Relaxed structures: Fm-3m Au(111) on P6322 Ni3N(0001)

7 cells of Au(111) on 3 of Ni3N(0001), with [2-31] along [1-100]; the film is strained by +2.9% and +2.9% in the plane and −3.8% along its normal. The learned potential PET-MAD placed the film on the substrate, for up to three pairs of terminations. DFT then relaxed up to 6 Å on each side of the interface, with the rest of the substrate held and the rest of the film rigid, and the same atoms of each slab alone.

The interface (Au35N18Ni54), relaxed in r2SCAN+rVV10:
107
Lattice="0 7.9161 0 -6.8555 -3.958 0 0 0 35.84" pbc="T T F"
N -6.853 -1.321 6.515
N -4.568 2.637 6.515
N -2.283 6.595 6.515
Ni -6.126 -2.639 7.406
Ni -3.786 -1.291 7.41
Ni -6.081 -0.029 7.406
Ni -1.51 -0.029 7.406
Ni -3.841 1.319 7.406
Ni -6.071 2.667 7.41
Ni -1.501 2.667 7.41
Ni -3.796 3.929 7.406
Ni -1.556 5.277 7.406
N -4.571 -2.637 8.443
N -2.286 1.321 8.443
N -0.001 5.279 8.443
Ni -5.31 -1.303 9.532
Ni -3.073 0.013 9.536
Ni -5.331 1.293 9.535
Ni -0.761 1.293 9.535
Ni -3.025 2.655 9.532
Ni -5.358 3.971 9.536
Ni -0.787 3.971 9.536
Ni -3.046 5.251 9.535
Ni -0.74 6.613 9.532
N -2.285 -1.318 10.576
N -4.57 2.64 10.576
N 0 2.64 10.576
Ni -6.107 -2.661 11.629
Ni -3.822 -1.297 11.629
Ni -6.068 0 11.629
Ni -1.497 0 11.629
Ni -3.822 1.297 11.629
Ni -6.107 2.661 11.629
Ni -1.536 2.661 11.629
Ni -3.783 3.958 11.629
Ni -1.536 5.255 11.629
N -4.57 -2.639 12.686
N -2.285 1.319 12.686
N 0 5.277 12.686
Ni -5.315 -1.301 13.743
Ni -3.076 0.002 13.743
Ni -5.324 1.301 13.735
Ni -0.753 1.305 13.737
Ni -3.027 2.659 13.745
Ni -5.359 3.969 13.743
Ni -0.779 3.959 13.74
Ni -3.043 5.251 13.739
Ni -0.753 6.615 13.727
N -6.852 -1.312 14.803
N -4.571 2.649 14.791
N -2.284 6.591 14.798
Ni -6.045 0.005 15.847
Ni -1.518 0.026 15.806
Ni -3.82 1.315 15.845
Ni -6.114 2.658 15.816
Ni -1.529 5.217 15.81
Ni -6.097 -2.627 15.867
Ni -3.801 -1.331 15.871
Ni -1.528 2.644 15.856
Ni -3.806 3.944 15.873
N -6.846 1.317 16.955
N -2.308 1.3 16.962
N -4.574 5.268 17.004
Ni -0.88 6.609 17.77
Ni -3.117 -0.017 17.908
Ni -0.779 1.258 17.936
Ni -5.293 1.452 17.89
Ni -0.648 3.87 17.886
Ni -5.475 3.974 17.9
Ni -2.991 5.18 17.901
Ni -5.28 -1.274 17.969
Ni -2.981 2.672 17.962
Au -6.252 -2.544 20.092
Au -3.537 -1.474 20.08
Au -5.818 0.275 20.087
Au -2.348 1.167 20.12
Au -4.561 2.966 20.052
Au -1.891 4.065 20.069
Au -0.58 6.715 20.209
Au -5.215 -1.235 22.414
Au -2.261 -0.602 22.438
Au -4.225 1.536 22.395
Au -1.258 2.251 22.398
Au -3.325 4.451 22.389
Au -0.37 4.988 22.432
Au -6.146 3.835 22.45
Au -6.85 -0.652 24.692
Au -3.912 -0.087 24.692
Au -0.974 0.478 24.692
Au -5.871 2.175 24.692
Au -2.933 2.74 24.692
Au -4.891 5.002 24.692
Au -1.953 5.567 24.692
Au -6.522 -2.349 26.968
Au -3.584 -1.784 26.968
Au -5.543 0.478 26.968
Au -2.604 1.043 26.968
Au -4.563 3.305 26.968
Au -1.625 3.871 26.968
Au -0.646 6.698 26.968
Au -5.219 -1.218 29.291
Au -2.281 -0.653 29.291
Au -4.239 1.609 29.291
Au -1.301 2.175 29.291
Au -6.198 3.871 29.291
Au -3.26 4.436 29.291
Au -0.322 5.002 29.291

The strained slab of Fm-3m Au(111) alone (Au35), relaxed in r2SCAN+rVV10:
35
Lattice="0 7.9161 0 -6.8555 -3.958 0 0 0 22.4" pbc="T T F"
Au -6.495 -2.36 6.603
Au -3.557 -1.795 6.603
Au -5.516 0.467 6.603
Au -2.578 1.033 6.603
Au -4.537 3.294 6.603
Au -1.599 3.86 6.603
Au -0.619 6.687 6.603
Au -5.191 -1.228 8.92
Au -2.253 -0.662 8.92
Au -4.211 1.6 8.92
Au -1.273 2.165 8.92
Au -6.17 3.861 8.92
Au -3.232 4.427 8.92
Au -0.294 4.992 8.92
Au -6.823 -0.659 11.198
Au -3.885 -0.094 11.198
Au -0.947 0.472 11.198
Au -5.843 2.168 11.198
Au -2.905 2.733 11.198
Au -4.864 4.995 11.198
Au -1.926 5.561 11.198
Au -6.495 -2.356 13.475
Au -3.557 -1.791 13.475
Au -5.515 0.471 13.475
Au -2.577 1.036 13.475
Au -4.536 3.298 13.475
Au -1.598 3.864 13.475
Au -0.619 6.691 13.475
Au -5.191 -1.225 15.797
Au -2.253 -0.659 15.797
Au -4.212 1.602 15.797
Au -1.274 2.168 15.797
Au -6.171 3.864 15.797
Au -3.233 4.429 15.797
Au -0.295 4.995 15.797
